Relaxed point defects in HfTi2O6 (Pbcn)

Each is one defect in a periodic cell, named by the atoms that it adds and removes. Nearby atoms may have rearranged, and its site needn't be the most stable one. Unless it was free, the lattice is the bulk crystal's, which may come from another functional.

O in place of one Ti atom (Hf16O97Ti31, charge +3, atomic moments summing to 2.5 μB), loosely relaxed in r2SCAN:
144
Lattice="0 -10.6589 0 0 -5.3295 9.9609 -14.212 0 0" pbc="T T T"
O -13.008 -7.624 0.052
O -8.338 -4.893 0.052
O -12.997 -2.312 0.159
O -1.151 -5.785 0.331
O -1.129 -0.482 0.336
O -5.948 -8.433 0.37
O -5.958 -3.097 0.367
O -10.517 -5.969 0.649
O -10.798 -3.326 0.734
O -10.509 -0.626 0.715
O -10.907 -8.671 0.802
Ti -2.395 -7.024 0.936
Ti -2.432 -1.683 0.92
Ti -4.717 -9.687 0.974
Ti -4.72 -4.357 0.954
Hf -14.201 -9.523 1.172
Hf -7.079 -6.769 1.245
Hf -0.002 -4.08 1.231
Hf -7.075 -1.462 1.306
Ti -9.416 -9.648 1.38
Ti -11.857 -6.927 1.46
Ti -9.437 -4.362 1.52
Ti -11.764 -1.714 1.532
O -3.739 -11.329 1.787
O -3.376 -8.67 1.781
O -3.714 -6.005 1.77
O -3.393 -3.325 1.766
O -13.082 -5.696 2.131
O -13.035 -11.091 2.171
O -8.268 -8.463 2.192
O -8.218 -3.147 2.204
O -1.237 -2.302 2.339
O -5.965 -10.326 2.373
O -1.227 -7.564 2.438
O -5.885 -4.964 2.374
O -8.561 -11.058 2.513
O -13.266 -8.185 2.597
O -8.349 -5.745 2.552
O -13.016 -3.014 2.62
O -1.109 -10.223 2.801
O -5.967 -7.549 2.824
O -1.137 -4.852 2.817
O -5.954 -2.229 2.855
O -10.866 -7.078 3.121
O -10.558 -4.734 3.177
O -10.767 -2.052 3.175
O -11.031 -10.011 3.404
Ti -2.368 -9.016 3.442
Ti -4.709 -6.326 3.429
Ti -2.406 -3.647 3.425
Ti -4.709 -11.645 3.469
Hf -0.021 -11.972 3.622
Hf -14.175 -6.448 3.722
Hf -7.083 -9.178 3.751
Hf -7.03 -3.905 3.763
Ti -9.436 -11.739 4.108
O -11.884 -9.365 4.101
Ti -9.44 -6.27 4.084
Ti -11.85 -3.593 4.079
O -3.387 -7.344 4.249
O -3.352 -12.638 4.267
O -3.721 -10.007 4.266
O -3.716 -4.671 4.251
O -8.164 -12.843 4.7
O -12.81 -10.157 4.671
O -8.215 -7.495 4.672
O -13.1 -4.816 4.66
O -1.194 -3.036 4.846
O -5.92 -11.028 4.878
O -8.475 -10.163 4.914
O -1.281 -8.463 4.92
O -5.895 -5.703 4.856
O -12.929 -12.849 5.023
O -8.365 -4.867 5.031
O -0.978 -11.118 5.277
O -5.95 -8.441 5.32
O -13.165 -7.458 5.315
O -1.18 -5.78 5.297
O -5.914 -3.124 5.333
O -10.521 -11.304 5.67
O -10.499 -5.946 5.707
O -10.767 -3.29 5.666
O -10.771 -8.579 5.846
Ti -2.302 -12.299 5.91
Ti -4.71 -9.684 5.923
Ti -2.402 -7.028 5.891
Ti -4.661 -4.366 5.926
Hf -0.069 -4.128 6.249
Hf -6.99 -12.148 6.305
Hf -0.042 -9.347 6.335
Hf -7.057 -6.79 6.257
Ti -11.838 -12.345 6.535
Ti -9.478 -9.692 6.506
Ti -11.687 -7.086 6.532
Ti -9.477 -4.33 6.545
O -3.34 -13.993 6.733
O -3.674 -11.326 6.746
O -3.418 -8.652 6.768
O -3.714 -6.003 6.759
O -13.091 -11.105 7.121
O -8.187 -8.503 7.149
O -13.131 -5.865 7.07
O -8.176 -13.819 7.162
O -1.199 -7.653 7.327
O -5.885 -4.973 7.346
O -1.179 -12.963 7.355
O -5.881 -10.313 7.357
O -12.931 -13.788 7.494
O -8.353 -11.123 7.483
O -8.377 -5.789 7.508
O -12.986 -8.391 7.665
O -5.885 -12.901 7.842
O -1.173 -10.211 7.797
O -5.942 -7.555 7.828
O -1.152 -4.911 7.821
O -10.818 -12.675 8.189
O -10.487 -10.006 8.183
O -10.831 -7.325 8.25
O -10.501 -4.661 8.186
Ti -2.395 -14.325 8.411
Ti -4.652 -11.608 8.421
Ti -2.424 -8.959 8.41
Ti -4.721 -6.289 8.419
Hf -6.998 -14.513 8.719
Hf -0.024 -11.846 8.724
Hf -7.053 -9.191 8.729
Hf -14.209 -6.63 8.733
Ti -11.813 -14.306 9.001
Ti -9.48 -11.638 8.973
Ti -11.791 -9.02 9.047
Ti -9.479 -6.316 8.999
O -3.359 -12.653 9.234
O -3.719 -9.99 9.248
O -3.391 -7.324 9.235
O -3.734 -15.311 9.262
O -13.071 -15.587 9.552
O -8.227 -12.837 9.647
O -13.082 -10.228 9.629
O -8.218 -7.484 9.668
O -5.879 -11.028 9.844
O -1.223 -8.37 9.816
O -1.235 -13.742 9.878
O -5.918 -5.692 9.851
O -8.361 -15.493 9.958
